Relaxed crystal structures

CsPbF3 (R3c), relaxed in HSE06+D3:
{"group": "R3c", "cell": {"a": 6.884, "c": 15.909}, "sites": [["Cs", "6a", 0, 0, 0.272], ["Pb", "6a", 0, 0, 0.0226], ["F", "18b", 0.1241, 0.373, 0.0973]]}

RbPbF3 (R3c), relaxed in HSE06+D3:
{"group": "R3c", "cell": {"a": 6.774, "c": 15.268}, "sites": [["Rb", "6a", 0, 0, 0.28], ["Pb", "6a", 0, 0, 0.0262], ["F", "18b", 0.0999, 0.3857, 0.0953]]}

KPbF3 (R3c), relaxed in HSE06+D3:
{"group": "R3c", "cell": {"a": 6.626, "c": 14.985}, "sites": [["K", "6a", 0, 0, 0.285], ["Pb", "6a", 0, 0, 0.0246], ["F", "18b", 0.0824, 0.3941, 0.0894]]}

KPbIF2 (I4mm), relaxed in HSE06+D3:
{"group": "I4mm", "cell": {"a": 4.175, "c": 13.623}, "sites": [["Pb", "2a", 0, 0, 0.339], ["K", "2a", 0, 0, 0.6397], ["I", "2a", 0, 0, 0.9886], ["F", "4b", 0, 0.5, 0.2539]]}

NaPbIF2 (I4mm), relaxed in HSE06+D3:
{"group": "I4mm", "cell": {"a": 4.086, "c": 12.643}, "sites": [["Pb", "2a", 0, 0, 0.3544], ["Na", "2a", 0, 0, 0.6722], ["I", "2a", 0, 0, 0.0114], ["F", "4b", 0, 0.5, 0.2558]]}

NaPbF3 (P63), relaxed in HSE06+D3:
{"group": "P6_3", "cell": {"a": 5.903, "c": 5.397}, "sites": [["Na", "2a", 0, 0, 0.009], ["Pb", "2b", "1/3", "2/3", 0.0319], ["F", "6c", 0.2688, 0.3331, 0.7599]]}

NaPb2IF4 (P4mm), relaxed in HSE06+D3:
{"group": "P4mm", "cell": {"a": 4.116, "c": 9.374}, "sites": [["I", "1a", 0, 0, 0], ["Pb", "1b", 0.5, 0.5, 0.2045], ["F", "2c", 0.5, 0, 0.3412], ["Pb", "1a", 0, 0, 0.5293], ["F", "2c", 0.5, 0, 0.6645], ["Na", "1b", 0.5, 0.5, 0.7723]]}

NaPbIF2 (Cmcm), relaxed in HSE06+D3:
{"group": "Cmcm", "cell": {"a": 5.829, "b": 12.786, "c": 5.749}, "sites": [["Pb", "4c", 0, 0.1041, 0.25], ["Na", "4c", 0, 0.4288, 0.25], ["I", "4c", 0, 0.7454, 0.25], ["F", "8e", 0.2409, 0, 0]]}

NaPbIF2 (P21/m), relaxed in HSE06+D3:
{"group": "P2_1/m", "cell": {"a": 7.997, "b": 4.234, "c": 6.948, "beta": 102.98}, "sites": [["Pb", "2e", 0.8979, 0.25, 0.1966], ["Na", "2e", 0.4091, 0.25, 0.1368], ["F", "2e", 0.1135, 0.25, 0.9823], ["F", "2e", 0.6348, 0.25, -0.012], ["I", "2e", 0.2849, 0.25, 0.5436]]}
